Relaxed surfaces of AlSiS (R-3m)

Miller indices refer to the conventional cell with roughly a = 3.7 Å, c = 35.1 Å. A slab's termination, or an adsorbate's site, needn't be the most stable one. Unless it was free, the lattice is the bulk crystal's, which may come from another functional.

A (0001) slab (2 Al, 2 S and 2 Si atoms), relaxed in r2SCAN+rVV10:
6
Lattice="3.6983 0 0 -1.8492 3.2028 0 0 0 21.5541" pbc="T T F"
S 0 0 6.96
Al 1.849 1.068 7.923
Si 1.849 1.068 10.35
Si 0 2.135 11.204
Al 0 2.135 13.631
S 0 0 14.594
